Relaxed crystal structures

Mg16Ag40Sn8F (Cm), no spin, relaxed in r2SCAN:
{"group": "Cm", "cell": {"a": 11.965, "b": 16.789, "c": 11.894, "beta": 89.79}, "sites": [["F", "2a", 0.3494, 0, 0.3587], ["Ag", "2a", -0.0031, 0, 0.0003], ["Ag", "2a", 0.5002, 0, -0.0031], ["Ag", "2a", 0.23, 0, 0.5283], ["Ag", "2a", 0.7585, 0, 0.5015], ["Ag", "2a", 0.0034, 0, 0.7486], ["Ag", "2a", 0.508, 0, 0.7533], ["Ag", "2a", 0.5191, 0, 0.2356], ["Ag", "2a", 0.9841, 0, 0.2517], ["Ag", "2a", 0.2555, 0, 0.7582], ["Ag", "2a", 0.7554, 0, 0.7504], ["Ag", "2a", 0.2101, 0, 0.2203], ["Ag", "2a", 0.7506, 0, 0.25], ["Sn", "2a", 0.9965, 0, 0.498], ["Sn", "2a", 0.5231, 0, 0.5141], ["Sn", "2a", 0.2496, 0, -0.0057], ["Sn", "2a", 0.7493, 0, 0], ["Mg", "4b", 0.1076, 0.1299, 0.1283], ["Mg", "4b", 0.6191, 0.1287, 0.1299], ["Mg", "4b", 0.3847, 0.1251, 0.8679], ["Mg", "4b", 0.8826, 0.1251, 0.8683], ["Mg", "4b", 0.3656, 0.1176, 0.3703], ["Mg", "4b", 0.865, 0.1284, 0.3686], ["Mg", "4b", 0.1313, 0.1283, 0.6347], ["Mg", "4b", 0.64, 0.1295, 0.6338], ["Ag", "4b", 0.1214, 0.1252, 0.8742], ["Ag", "4b", 0.6254, 0.1261, 0.8745], ["Ag", "4b", 0.3764, 0.1226, 0.1254], ["Ag", "4b", 0.8719, 0.1279, 0.1269], ["Ag", "4b", 0.3754, 0.122, 0.6259], ["Ag", "4b", 0.8769, 0.1271, 0.6271], ["Ag", "4b", 0.1216, 0.1247, 0.372], ["Ag", "4b", 0.6271, 0.1251, 0.3734], ["Ag", "4b", -0.0026, 0.251, -0.0012], ["Ag", "4b", 0.2507, 0.2453, 0.4987], ["Ag", "4b", 0.0046, 0.2512, 0.749], ["Ag", "4b", 0.4919, 0.2455, 0.2522], ["Ag", "4b", 0.2565, 0.2487, 0.7519], ["Ag", "4b", 0.245, 0.2449, 0.2503], ["Sn", "4b", -0.0007, 0.252, 0.4995], ["Sn", "4b", 0.2493, 0.2481, -0.0008]]}

Mg2Ag30O (P4/mmm), no spin, relaxed in r2SCAN:
{"group": "P4/mmm", "cell": {"a": 8.406, "c": 8.004}, "sites": [["O", "1a", 0, 0, 0], ["Mg", "2g", 0, 0, 0.2417], ["Ag", "4l", 0.2807, 0, 0], ["Ag", "8r", 0.2508, 0.2508, 0.251], ["Ag", "4o", 0.2528, 0.5, 0.5], ["Ag", "2h", 0.5, 0.5, 0.2518], ["Ag", "4m", 0.2452, 0, 0.5], ["Ag", "4n", 0.2556, 0.5, 0], ["Ag", "4i", 0, 0.5, 0.2616]]}

Mg2Ag5Sn (Pbam), relaxed in MS2:
{"group": "Pbam", "cell": {"a": 5.868, "b": 11.695, "c": 4.209}, "sites": [["Mg", "4g", 0.2289, 0.133, 0], ["Ag", "2b", 0, 0, 0.5], ["Ag", "4g", 0.2515, 0.8745, 0], ["Ag", "4h", 0.0115, 0.7493, 0.5], ["Sn", "2d", 0, 0.5, 0.5]]}

MgAg15 (P4/mmm), no spin, relaxed in r2SCAN:
{"group": "P4/mmm", "cell": {"a": 8.236, "c": 4.091}, "sites": [["Mg", "1b", 0, 0, 0.5], ["Ag", "4l", 0.2495, 0, 0], ["Ag", "4k", 0.2499, 0.2499, 0.5], ["Ag", "4n", 0.2503, 0.5, 0], ["Ag", "1d", 0.5, 0.5, 0.5], ["Ag", "2e", 0, 0.5, 0.5]]}

Mg2Ag30F (P4/mmm), no spin, relaxed in r2SCAN:
{"group": "P4/mmm", "cell": {"a": 8.46, "c": 7.966}, "sites": [["F", "1a", 0, 0, 0], ["Mg", "2g", 0, 0, 0.2454], ["Ag", "4l", 0.2953, 0, 0], ["Ag", "8r", 0.2492, 0.2492, 0.2487], ["Ag", "4o", 0.2548, 0.5, 0.5], ["Ag", "2h", 0.5, 0.5, 0.2539], ["Ag", "4m", 0.2433, 0, 0.5], ["Ag", "4n", 0.26, 0.5, 0], ["Ag", "4i", 0, 0.5, 0.2701]]}
